Relaxed structures from a DFT study of CO adsorbed on α-cristobalite SiO2(101) with 4.9 F per nm²

They can include metastable forms and reference structures, such as a clean host or a free molecule. Learned potentials proposed many of the starting structures, and made any amorphous part.

A slab (CF8H8O57Si32), relaxed in r2SCAN+rVV10 with the first 40 atoms held:
106
Lattice="12.8567 0 0 -2.0524 12.6918 0 0 0 25" pbc="T T F"
H 7.08 2.814 5
H 3.353 5.987 5
H -0.375 9.16 5
H 8.755 12.333 5
H 1.73 0.184 5.474
H 10.859 3.357 5.474
H 7.132 6.53 5.474
H 3.405 9.703 5.474
O 5.86 1.102 6.332
O 2.133 4.275 6.332
O 11.262 7.448 6.332
O 7.535 10.621 6.332
Si 6.589 2.542 6.355
Si 2.862 5.715 6.355
Si -0.866 8.888 6.355
Si 8.264 12.061 6.355
Si 2.254 0.294 6.843
O 9.267 0.518 6.773
Si 11.383 3.467 6.843
O 5.539 3.691 6.773
Si 7.656 6.64 6.843
O 1.812 6.864 6.773
Si 3.929 9.813 6.843
O 10.941 10.037 6.773
O 0 2.816 6.898
O 9.129 5.989 6.898
O 5.402 9.162 6.898
O 1.675 12.335 6.898
Si 5.232 0.017 7.345
O 2.383 1.84 7.29
Si 1.505 3.19 7.345
O 11.512 5.013 7.29
Si 10.634 6.363 7.345
O 7.785 8.186 7.29
Si 6.907 9.536 7.345
O 4.058 11.358 7.29
O 7.806 2.577 7.414
O 4.078 5.75 7.414
O 0.351 8.923 7.414
O 9.48 12.096 7.414
Si 9.104 1.718 7.844
Si 5.376 4.891 7.845
Si 1.649 8.065 7.845
Si 10.778 11.237 7.845
O 10.408 2.673 7.866
O 6.68 5.846 7.865
O 2.953 9.019 7.865
O -0.774 12.192 7.865
O 5.268 0.648 8.833
O 1.534 3.814 8.836
O 10.661 6.995 8.833
O 6.939 10.167 8.832
O 8.898 1.125 9.329
O 5.177 4.296 9.331
O 1.45 7.469 9.33
O 10.577 10.643 9.33
Si 4.719 0.369 10.324
O 0.254 2.098 10.334
Si 0.988 3.537 10.328
O 9.379 5.273 10.312
Si 10.112 6.714 10.324
O 5.65 8.453 10.318
Si 6.393 9.887 10.323
O 1.93 11.623 10.316
O 3.673 1.524 10.738
O -0.058 4.692 10.74
O 9.059 7.857 10.748
O 5.347 11.043 10.738
Si 9.518 1.276 10.814
Si 5.792 4.448 10.819
Si 2.064 7.62 10.819
Si -1.662 10.784 10.818
O 10.987 0.614 10.87
O 7.263 3.787 10.883
O 3.535 6.96 10.884
O -0.185 10.135 10.869
O 9.664 2.827 11.237
O 5.936 6.001 11.236
O 2.211 9.173 11.237
O -1.527 12.335 11.247
Si 12.491 0.978 11.312
Si 8.77 4.162 11.304
Si 5.043 7.335 11.306
Si 1.318 10.507 11.302
O 5.933 0.407 11.386
O 2.208 3.583 11.384
O 11.332 6.752 11.379
O 7.611 9.928 11.378
O 8.539 0.503 11.832
Si 3.51 2.732 11.798
O 4.813 3.673 11.834
Si -0.222 5.904 11.796
O 1.081 6.845 11.831
Si 8.909 9.075 11.803
O 10.232 9.985 11.825
Si 5.186 12.25 11.797
F 12.508 1.54 12.781
F 8.805 4.731 12.769
F 5.076 7.901 12.772
F 1.346 11.074 12.768
F 3.3 2.146 13.235
F -0.43 5.322 13.235
F 8.692 8.497 13.243
F 4.989 11.667 13.238
C 8.48 11.943 14.035
O 8.013 12.558 14.853

A slab (CF8H8O57Si32), relaxed in r2SCAN+rVV10 with the first 40 atoms held:
106
Lattice="12.8567 0 0 -2.0524 12.6918 0 0 0 25" pbc="T T F"
H 7.08 2.814 5
H 3.353 5.987 5
H -0.375 9.16 5
H 8.755 12.333 5
H 1.73 0.184 5.474
H 10.859 3.357 5.474
H 7.132 6.53 5.474
H 3.405 9.703 5.474
O 5.86 1.102 6.332
O 2.133 4.275 6.332
O 11.262 7.448 6.332
O 7.535 10.621 6.332
Si 6.589 2.542 6.355
Si 2.862 5.715 6.355
Si -0.866 8.888 6.355
Si 8.264 12.061 6.355
Si 2.254 0.294 6.843
O 9.267 0.518 6.773
Si 11.383 3.467 6.843
O 5.539 3.691 6.773
Si 7.656 6.64 6.843
O 1.812 6.864 6.773
Si 3.929 9.813 6.843
O 10.941 10.037 6.773
O 0 2.816 6.898
O 9.129 5.989 6.898
O 5.402 9.162 6.898
O 1.675 12.335 6.898
Si 5.232 0.017 7.345
O 2.383 1.84 7.29
Si 1.505 3.19 7.345
O 11.512 5.013 7.29
Si 10.634 6.363 7.345
O 7.785 8.186 7.29
Si 6.907 9.536 7.345
O 4.058 11.358 7.29
O 7.806 2.577 7.414
O 4.078 5.75 7.414
O 0.351 8.923 7.414
O 9.48 12.096 7.414
Si 9.104 1.719 7.844
Si 5.376 4.891 7.845
Si 1.649 8.065 7.845
Si 10.778 11.238 7.845
O 10.408 2.673 7.866
O 6.68 5.846 7.865
O 2.953 9.019 7.865
O -0.774 12.192 7.865
O 5.267 0.647 8.833
O 1.534 3.814 8.835
O 10.662 6.995 8.832
O 6.939 10.167 8.832
O 8.902 1.124 9.329
O 5.176 4.297 9.33
O 1.45 7.47 9.33
O 10.576 10.643 9.329
Si 4.711 0.371 10.322
O 0.243 2.106 10.332
Si 0.983 3.542 10.327
O 9.372 5.279 10.311
Si 10.109 6.717 10.322
O 5.644 8.456 10.318
Si 6.388 9.89 10.323
O 1.916 11.628 10.312
O 3.668 1.53 10.732
O -0.06 4.701 10.735
O 9.06 7.867 10.74
O 5.344 11.049 10.733
Si 9.514 1.28 10.817
Si 5.788 4.451 10.82
Si 2.061 7.624 10.82
Si -1.667 10.79 10.819
O 10.982 0.616 10.885
O 7.259 3.79 10.886
O 3.531 6.963 10.888
O -0.193 10.135 10.878
O 9.661 2.833 11.234
O 5.933 6.005 11.234
O 2.208 9.178 11.233
O -1.527 12.343 11.241
Si 12.489 0.985 11.314
Si 8.767 4.166 11.305
Si 5.039 7.339 11.307
Si 1.312 10.511 11.302
O 5.921 0.404 11.389
O 2.2 3.584 11.385
O 11.326 6.755 11.382
O 7.603 9.93 11.381
O 8.527 0.512 11.83
Si 3.505 2.734 11.796
O 4.806 3.678 11.833
Si -0.225 5.909 11.795
O 1.075 6.853 11.832
Si 8.904 9.078 11.8
O 10.217 10.003 11.827
Si 5.179 12.253 11.795
F 12.516 1.543 12.784
F 8.804 4.736 12.769
F 5.077 7.905 12.773
F 1.347 11.079 12.767
F 3.298 2.145 13.232
F -0.432 5.322 13.233
F 8.691 8.496 13.238
F 4.987 11.665 13.235
O 8.581 11.74 13.892
C 8.089 12.474 14.591

A slab (CF8H8O57Si32), relaxed in r2SCAN+rVV10 with the first 40 atoms held:
106
Lattice="12.8567 0 0 -2.0524 12.6918 0 0 0 25" pbc="T T F"
H 7.08 2.814 5
H 3.353 5.987 5
H -0.375 9.16 5
H 8.755 12.333 5
H 1.73 0.184 5.474
H 10.859 3.357 5.474
H 7.132 6.53 5.474
H 3.405 9.703 5.474
O 5.86 1.102 6.332
O 2.133 4.275 6.332
O 11.262 7.448 6.332
O 7.535 10.621 6.332
Si 6.589 2.542 6.355
Si 2.862 5.715 6.355
Si -0.866 8.888 6.355
Si 8.264 12.061 6.355
Si 2.254 0.294 6.843
O 9.267 0.518 6.773
Si 11.383 3.467 6.843
O 5.539 3.691 6.773
Si 7.656 6.64 6.843
O 1.812 6.864 6.773
Si 3.929 9.813 6.843
O 10.941 10.037 6.773
O 0 2.816 6.898
O 9.129 5.989 6.898
O 5.402 9.162 6.898
O 1.675 12.335 6.898
Si 5.232 0.017 7.345
O 2.383 1.84 7.29
Si 1.505 3.19 7.345
O 11.512 5.013 7.29
Si 10.634 6.363 7.345
O 7.785 8.186 7.29
Si 6.907 9.536 7.345
O 4.058 11.358 7.29
O 7.806 2.577 7.414
O 4.078 5.75 7.414
O 0.351 8.923 7.414
O 9.48 12.096 7.414
Si 9.104 1.718 7.845
Si 5.376 4.892 7.845
Si 1.649 8.065 7.844
Si 10.778 11.237 7.845
O 10.408 2.674 7.866
O 6.68 5.847 7.865
O 2.953 9.019 7.866
O -0.774 12.192 7.865
O 5.26 0.649 8.833
O 1.537 3.821 8.832
O 10.67 6.994 8.833
O 6.936 10.16 8.836
O 8.905 1.123 9.33
O 5.175 4.297 9.33
O 1.443 7.471 9.328
O 10.579 10.642 9.331
Si 4.711 0.367 10.324
O 0.248 2.105 10.317
Si 0.991 3.54 10.323
O 9.387 5.276 10.316
Si 10.122 6.714 10.324
O 5.66 8.442 10.335
Si 6.392 9.882 10.329
O 1.927 11.618 10.311
O 3.658 1.51 10.749
O -0.054 4.695 10.739
O 9.075 7.868 10.74
O 5.345 11.036 10.742
Si 9.519 1.272 10.819
Si 5.794 4.437 10.818
Si 2.065 7.621 10.813
Si -1.661 10.793 10.819
O 10.991 0.612 10.883
O 7.27 3.788 10.868
O 3.535 6.96 10.865
O -0.19 10.133 10.88
O 9.666 2.825 11.237
O 5.929 5.988 11.248
O 2.211 9.172 11.237
O -1.518 12.346 11.236
Si 12.498 0.988 11.305
Si 8.774 4.16 11.301
Si 5.038 7.323 11.312
Si 1.317 10.506 11.303
O 5.931 0.405 11.379
O 2.209 3.579 11.378
O 11.337 6.752 11.386
O 7.612 9.929 11.383
O 8.537 0.498 11.831
Si 3.508 2.728 11.803
O 4.83 3.639 11.824
Si -0.215 5.904 11.797
O 1.087 6.848 11.832
Si 8.914 9.077 11.799
O 10.217 10.017 11.834
Si 5.182 12.248 11.796
F 12.531 1.555 12.771
F 8.8 4.727 12.767
F 5.051 7.885 12.781
F 1.351 11.076 12.767
F 3.291 2.151 13.243
F -0.411 5.322 13.238
F 8.703 8.493 13.237
F 4.972 11.668 13.236
C 3.044 5.544 14.049
O 2.554 6.069 14.914
